Relaxed structures from a DFT study of the bcc W(110) / FeB-type TiSi(010) junction

They can include metastable forms and reference structures, such as a clean host or a free molecule. Learned potentials proposed many of the starting structures, and made any amorphous part.

The stack (28 Si, 28 Ti and 45 W atoms), relaxed in r2SCAN under constraints:
101
Lattice="8.2162 0 0 2.4355 7.8405 0 0 0 36" pbc="T T F"
W 0.862 1.307 6.5
W 3.601 1.307 6.5
W 6.34 1.307 6.5
W 2.587 3.92 6.5
W 5.326 3.92 6.5
W 8.065 3.92 6.5
W 4.312 6.534 6.5
W 7.051 6.534 6.5
W 9.789 6.534 6.5
W 0 0 8.733
W 2.739 0 8.733
W 5.477 0 8.733
W 1.725 2.614 8.733
W 4.463 2.614 8.733
W 7.202 2.614 8.733
W 3.45 5.227 8.733
W 6.188 5.227 8.733
W 8.927 5.227 8.733
W 0.864 1.308 10.979
W 3.598 1.316 10.976
W 6.339 1.307 10.967
W 2.59 3.918 10.97
W 5.317 3.916 10.97
W 8.07 3.914 10.969
W 4.312 6.543 10.969
W 7.046 6.533 10.962
W 9.792 6.536 10.972
W 2.739 0.022 13.215
W 5.464 0.009 13.173
W 1.723 2.596 13.227
W 4.459 2.621 13.243
W 7.181 2.609 13.181
W 3.454 5.235 13.199
W 6.182 5.225 13.163
W 8.941 5.215 13.163
W 2.435 7.835 13.215
W 7.037 6.45 15.3
W 6.26 1.198 15.397
W 8.054 3.82 15.36
W 2.602 4.029 15.422
W 9.759 6.454 15.415
W 4.382 6.67 15.404
W 0.766 1.35 15.48
W 5.361 4.016 15.485
W 3.593 1.43 15.591
Si 2.075 0.614 17.533
Si 4.003 3.448 17.548
Si 7.406 4.888 17.499
Si 9.623 7.79 17.544
Ti 6.37 2.387 17.71
Ti 1.404 3.189 17.695
Ti 3.32 6.032 17.713
Ti 6.901 7.413 17.685
Ti 3.61 1.788 19.449
Ti 5.546 4.695 19.44
Si 5.859 0.559 19.489
Ti 0.33 0.887 19.5
Si 7.854 3.354 19.486
Si 2.845 4.361 19.492
Ti 8.974 5.829 19.453
Si 4.951 7.143 19.453
Si 2.122 0.813 21.292
Ti 6.341 2.274 21.314
Ti 1.443 3.263 21.324
Si 4.169 3.567 21.286
Si 7.425 4.783 21.279
Ti 3.433 6.147 21.3
Ti 6.803 7.217 21.293
Si 9.534 7.527 21.291
Si 5.79 0.507 23.106
Ti 0.292 0.842 23.104
Ti 3.642 1.841 23.106
Si 7.845 3.288 23.114
Si 2.891 4.418 23.109
Ti 5.604 4.749 23.102
Ti 8.973 5.777 23.099
Si 4.959 7.189 23.106
Si 2.118 0.835 24.925
Ti 6.324 2.249 24.925
Ti 1.46 3.274 24.925
Si 4.188 3.599 24.925
Si 7.443 4.755 24.925
Ti 3.434 6.169 24.925
Ti 6.786 7.195 24.925
Si 9.514 7.519 24.925
Si 5.779 0.506 26.742
Ti 0.29 0.83 26.742
Ti 3.643 1.856 26.742
Si 7.849 3.27 26.742
Si 2.889 4.426 26.742
Ti 5.616 4.751 26.742
Ti 8.969 5.776 26.742
Si 4.959 7.19 26.742
Si 2.118 0.835 28.559
Ti 6.324 2.249 28.559
Ti 1.46 3.274 28.559
Si 4.188 3.599 28.559
Si 7.443 4.755 28.559
Ti 3.434 6.169 28.559
Ti 6.786 7.195 28.559
Si 9.514 7.519 28.559

The stack (28 Si, 28 Ti and 45 W atoms), relaxed in r2SCAN under constraints:
101
Lattice="8.2162 0 0 2.4355 7.8405 0 0 0 36" pbc="T T F"
W 0.862 1.307 6.5
W 3.601 1.307 6.5
W 6.34 1.307 6.5
W 2.587 3.92 6.5
W 5.326 3.92 6.5
W 8.065 3.92 6.5
W 4.312 6.534 6.5
W 7.051 6.534 6.5
W 9.789 6.534 6.5
W 0 0 8.733
W 2.739 0 8.733
W 5.477 0 8.733
W 1.725 2.614 8.733
W 4.463 2.614 8.733
W 7.202 2.614 8.733
W 3.45 5.227 8.733
W 6.188 5.227 8.733
W 8.927 5.227 8.733
W 0.871 1.314 10.969
W 3.602 1.316 10.985
W 6.335 1.311 10.969
W 2.595 3.916 10.976
W 5.319 3.918 10.98
W 8.06 3.913 10.969
W 4.319 6.534 10.974
W 7.045 6.533 10.971
W 9.793 6.53 10.96
W 0.027 0.007 13.143
W 2.759 0.02 13.225
W 5.468 -0.001 13.172
W 1.736 2.611 13.231
W 7.177 2.624 13.186
W 3.458 5.221 13.201
W 6.166 5.226 13.213
W 8.924 5.198 13.152
W 4.446 2.621 13.269
W 9.827 6.52 15.262
W 6.306 1.243 15.351
W 0.822 1.341 15.381
W 7.98 3.885 15.404
W 4.353 6.57 15.429
W 7.102 6.555 15.373
W 2.531 3.972 15.486
W 5.301 3.99 15.548
W 3.604 1.319 15.648
Si 8.863 5.337 17.216
Si 7.64 0.068 17.284
Si 2.005 0.217 17.54
Si 3.91 3.157 17.582
Ti 6.262 2.174 17.746
Ti 1.306 2.752 17.75
Ti 3.148 5.672 17.8
Ti 6.387 5.972 17.778
Si 8.089 7.826 19.329
Ti 3.459 1.339 19.448
Ti 0.14 0.433 19.626
Si 7.69 2.933 19.572
Si 2.705 3.903 19.577
Ti 5.331 4.238 19.63
Si 4.72 6.711 19.574
Ti 8.82 5.306 19.703
Ti 6.133 1.788 21.334
Ti 6.605 6.744 21.342
Si 9.294 7.114 21.332
Si 1.958 0.374 21.372
Ti 1.252 2.799 21.406
Si 3.959 3.074 21.379
Si 7.215 4.297 21.401
Ti 3.199 5.694 21.391
Si 5.586 0.046 23.172
Ti 8.305 0.368 23.171
Ti 3.443 1.374 23.198
Si 7.636 2.804 23.192
Si 2.686 3.95 23.193
Ti 5.396 4.276 23.19
Ti 8.775 5.323 23.173
Si 4.761 6.723 23.179
Si 1.913 0.368 25.001
Ti 6.12 1.782 25.001
Ti 1.256 2.808 25.001
Si 3.983 3.132 25.001
Si 7.239 4.289 25.001
Ti 3.229 5.702 25.001
Ti 6.581 6.728 25.001
Si 9.309 7.052 25.001
Si 5.575 0.039 26.818
Ti 8.302 0.364 26.818
Ti 3.438 1.389 26.818
Si 7.645 2.803 26.818
Si 2.684 3.959 26.818
Ti 5.412 4.284 26.818
Ti 8.764 5.31 26.818
Si 4.754 6.723 26.818
Si 1.913 0.368 28.635
Ti 6.12 1.782 28.635
Ti 1.256 2.808 28.635
Si 3.983 3.132 28.635
Si 7.239 4.289 28.635
Ti 3.229 5.702 28.635
Ti 6.581 6.728 28.635
Si 9.309 7.052 28.635

The stack (29 Si, 29 Ti and 45 W atoms), relaxed in r2SCAN under constraints:
103
Lattice="8.2162 0 0 2.4355 7.8405 0 0 0 36" pbc="T T F"
W 0.862 1.307 6.5
W 3.601 1.307 6.5
W 6.34 1.307 6.5
W 2.587 3.92 6.5
W 5.326 3.92 6.5
W 8.065 3.92 6.5
W 4.312 6.534 6.5
W 7.051 6.534 6.5
W 9.789 6.534 6.5
W 0 0 8.733
W 2.739 0 8.733
W 5.477 0 8.733
W 1.725 2.614 8.733
W 4.463 2.614 8.733
W 7.202 2.614 8.733
W 3.45 5.227 8.733
W 6.188 5.227 8.733
W 8.927 5.227 8.733
W 0.863 1.31 10.975
W 3.602 1.312 10.975
W 6.342 1.312 10.978
W 2.588 3.916 10.976
W 5.327 3.92 10.971
W 8.065 3.92 10.966
W 4.308 6.537 10.971
W 7.051 6.542 10.971
W 9.791 6.538 10.969
W 5.472 0.018 13.207
W 8.199 0.014 13.213
W 1.724 2.622 13.206
W 4.468 2.618 13.212
W 7.204 2.609 13.205
W 3.448 5.206 13.19
W 6.199 5.225 13.167
W 8.934 5.248 13.179
W 5.158 7.839 13.182
W 8.099 3.982 15.35
W 0.88 1.306 15.424
W 3.559 1.312 15.404
W 5.354 3.966 15.412
W 4.3 6.477 15.358
W 9.816 6.503 15.395
W 7.02 6.597 15.397
W 2.628 3.888 15.516
W 6.303 1.336 15.634
Si 7.74 2.684 17.339
Si 4.424 2.662 17.359
Si 8.291 7.305 17.429
Si 5.21 7.628 17.36
Ti 2.568 7.764 17.543
Si 9.279 4.862 17.593
Ti 6.628 5.274 17.735
Ti 1.964 2.197 17.949
Ti 3.627 5.135 17.861
Ti 6.237 1.522 18.792
Si 2.097 3.959 19.739
Si 7.15 7.616 19.657
Si 8.4 1.004 19.83
Ti 7.742 3.524 19.84
Si 5.336 4.788 19.792
Ti 9.499 6.452 19.776
Ti 4.616 7.286 19.83
Ti 4.066 2.419 19.949
Si 3.644 0.606 21.645
Ti 6.359 0.923 21.615
Ti 1.597 2.084 21.633
Si 5.789 3.388 21.602
Si 9.069 4.661 21.63
Ti 3.554 4.931 21.629
Ti 6.854 5.917 21.595
Si 2.851 7.36 21.655
Si 8.244 1.015 23.437
Ti 4.231 2.406 23.431
Ti 7.608 3.462 23.424
Si 5.36 4.901 23.439
Si 2.107 3.79 23.453
Ti 9.548 6.359 23.464
Ti 4.68 7.343 23.466
Si 7.387 7.668 23.45
Si 3.685 0.676 25.264
Ti 6.413 1 25.264
Ti 1.549 2.026 25.264
Si 5.755 3.44 25.264
Si 9.011 4.596 25.264
Ti 3.522 4.921 25.264
Ti 6.875 5.946 25.264
Si 2.865 7.36 25.264
Si 8.24 1.005 27.081
Ti 4.23 2.419 27.081
Ti 7.582 3.444 27.081
Si 2.094 3.769 27.081
Si 5.349 4.925 27.081
Ti 9.556 6.339 27.081
Ti 4.692 7.364 27.081
Si 7.419 7.689 27.081
Si 3.685 0.676 28.898
Ti 6.413 1 28.898
Ti 1.549 2.026 28.898
Si 5.755 3.44 28.898
Si 9.011 4.596 28.898
Ti 3.522 4.921 28.898
Ti 6.875 5.946 28.898
Si 2.865 7.36 28.898

The stack (29 Si, 29 Ti and 45 W atoms), relaxed in r2SCAN under constraints:
103
Lattice="8.2162 0 0 2.4355 7.8405 0 0 0 36" pbc="T T F"
W 0.862 1.307 6.5
W 3.601 1.307 6.5
W 6.34 1.307 6.5
W 2.587 3.92 6.5
W 5.326 3.92 6.5
W 8.065 3.92 6.5
W 4.312 6.534 6.5
W 7.051 6.534 6.5
W 9.789 6.534 6.5
W 0 0 8.733
W 2.739 0 8.733
W 5.477 0 8.733
W 1.725 2.614 8.733
W 4.463 2.614 8.733
W 7.202 2.614 8.733
W 3.45 5.227 8.733
W 6.188 5.227 8.733
W 8.927 5.227 8.733
W 0.856 1.304 10.969
W 3.612 1.312 10.969
W 6.347 1.309 10.976
W 2.58 3.918 10.962
W 5.331 3.923 10.973
W 8.058 3.919 10.982
W 4.313 6.537 10.966
W 7.055 6.538 10.97
W 9.783 6.528 10.972
W 2.759 0.016 13.164
W 5.51 0.008 13.234
W 1.706 2.608 13.167
W 4.478 2.614 13.182
W 3.434 5.236 13.162
W 6.196 5.224 13.199
W 8.914 5.222 13.217
W 10.641 7.838 13.199
W 7.195 2.612 13.254
W 2.534 3.867 15.336
W 4.326 6.553 15.321
W 0.843 1.243 15.355
W 3.673 1.395 15.423
W 5.329 3.993 15.396
W 7.101 6.631 15.394
W 9.831 6.415 15.498
W 6.354 1.285 15.617
W 7.996 3.849 15.553
Si 2.303 0.436 17.235
Si 3.612 5.056 17.217
Si 8.119 2.067 17.641
Ti 5.97 5.859 17.584
Si 3.115 2.781 17.701
Si 8.475 6.738 17.694
Ti 5.799 3.228 17.944
Ti 2.715 7.328 17.944
Ti 9.359 4.405 17.983
Ti 4.445 0.635 18.149
Si 4.926 7.244 19.589
Ti 6.676 0.932 19.707
Ti 1.761 1.9 19.72
Si 7.731 3.38 19.709
Ti 3.756 4.847 19.753
Si 9.779 6.168 19.801
Si 4.477 2.345 19.856
Ti 7.169 5.845 19.914
Si 8.17 1.942 21.548
Ti 3.072 7.335 21.53
Ti 3.938 0.515 21.553
Si 3.166 3.1 21.589
Ti 5.942 3.43 21.619
Ti 9.257 4.437 21.573
Si 5.265 5.87 21.57
Si 8.555 7.058 21.599
Ti 6.652 0.934 23.384
Ti 1.774 1.93 23.381
Si 4.494 2.26 23.388
Si 7.772 3.413 23.395
Ti 3.756 4.839 23.386
Ti 7.113 5.857 23.391
Si 9.844 6.194 23.383
Si 4.869 7.334 23.383
Ti 3.964 0.523 25.205
Si 8.17 1.937 25.205
Si 3.209 3.093 25.205
Ti 5.937 3.418 25.205
Ti 9.289 4.443 25.205
Si 5.28 5.857 25.205
Si 8.535 7.014 25.205
Ti 3.047 7.338 25.205
Ti 6.645 0.916 27.022
Ti 1.781 1.942 27.022
Si 4.509 2.266 27.022
Si 7.764 3.423 27.022
Ti 3.754 4.836 27.022
Ti 7.107 5.862 27.022
Si 9.834 6.186 27.022
Si 4.874 7.343 27.022
Ti 3.964 0.523 28.839
Si 8.17 1.937 28.839
Si 3.209 3.093 28.839
Ti 5.937 3.418 28.839
Ti 9.289 4.443 28.839
Si 5.28 5.857 28.839
Si 8.535 7.014 28.839
Ti 3.047 7.338 28.839

One of the parted halves (45 W atoms), relaxed in r2SCAN with the first 18 atoms held:
45
Lattice="8.2162 0 0 2.4355 7.8405 0 0 0 36" pbc="T T F"
W 0.862 1.307 6.5
W 3.601 1.307 6.5
W 6.34 1.307 6.5
W 2.587 3.92 6.5
W 5.326 3.92 6.5
W 8.065 3.92 6.5
W 4.312 6.534 6.5
W 7.051 6.534 6.5
W 9.789 6.534 6.5
W 0 0 8.733
W 2.739 0 8.733
W 5.477 0 8.733
W 1.725 2.614 8.733
W 4.463 2.614 8.733
W 7.202 2.614 8.733
W 3.45 5.227 8.733
W 6.188 5.227 8.733
W 8.927 5.227 8.733
W 0.862 1.306 10.968
W 3.601 1.307 10.968
W 6.34 1.307 10.968
W 2.587 3.92 10.968
W 5.326 3.92 10.968
W 8.065 3.92 10.968
W 4.312 6.534 10.968
W 7.051 6.534 10.968
W 9.789 6.534 10.968
W 0 0 13.208
W 2.739 0 13.208
W 5.478 0 13.208
W 1.725 2.614 13.208
W 4.464 2.613 13.208
W 7.202 2.613 13.208
W 3.45 5.227 13.208
W 6.189 5.227 13.208
W 8.927 5.227 13.208
W 0.862 1.306 15.358
W 3.601 1.307 15.358
W 6.34 1.307 15.359
W 2.587 3.92 15.358
W 5.326 3.919 15.359
W 8.064 3.92 15.359
W 4.312 6.534 15.358
W 7.051 6.533 15.358
W 9.79 6.534 15.358

One of the parted halves (28 Si and 28 Ti atoms), relaxed in r2SCAN with the first 24 atoms held:
56
Lattice="8.2162 0 0 2.4355 7.8405 0 0 0 36" pbc="T T F"
Si 2.118 0.835 24.925
Ti 6.324 2.249 24.925
Ti 1.46 3.274 24.925
Si 4.188 3.599 24.925
Si 7.443 4.755 24.925
Ti 3.434 6.169 24.925
Ti 6.786 7.195 24.925
Si 9.514 7.519 24.925
Si 5.779 0.506 26.742
Ti 0.29 0.83 26.742
Ti 3.643 1.856 26.742
Si 7.849 3.27 26.742
Si 2.889 4.426 26.742
Ti 5.616 4.751 26.742
Ti 8.969 5.776 26.742
Si 4.959 7.19 26.742
Si 2.118 0.835 28.559
Ti 6.324 2.249 28.559
Ti 1.46 3.274 28.559
Si 4.188 3.599 28.559
Si 7.443 4.755 28.559
Ti 3.434 6.169 28.559
Ti 6.786 7.195 28.559
Si 9.514 7.519 28.559
Si 2.173 0.682 17.564
Si 4.056 3.699 17.564
Si 7.499 4.602 17.564
Si 9.381 7.619 17.562
Ti 6.257 2.293 17.839
Ti 1.481 3.2 17.84
Ti 3.366 6.213 17.839
Ti 6.806 7.12 17.84
Ti 0.266 0.843 19.433
Ti 3.647 1.83 19.433
Ti 5.592 4.763 19.433
Ti 8.973 5.751 19.433
Si 5.789 0.492 19.502
Si 7.837 3.285 19.502
Si 2.898 4.412 19.503
Si 4.947 7.205 19.502
Si 2.108 0.844 21.295
Ti 6.329 2.246 21.304
Ti 1.458 3.281 21.304
Si 4.193 3.589 21.295
Si 7.434 4.764 21.296
Ti 3.438 6.166 21.304
Ti 6.783 7.201 21.304
Si 9.518 7.509 21.296
Si 5.787 0.499 23.112
Ti 0.282 0.842 23.105
Ti 3.651 1.845 23.105
Si 7.844 3.28 23.112
Si 2.897 4.419 23.112
Ti 5.608 4.763 23.105
Ti 8.977 5.765 23.105
Si 4.954 7.201 23.112
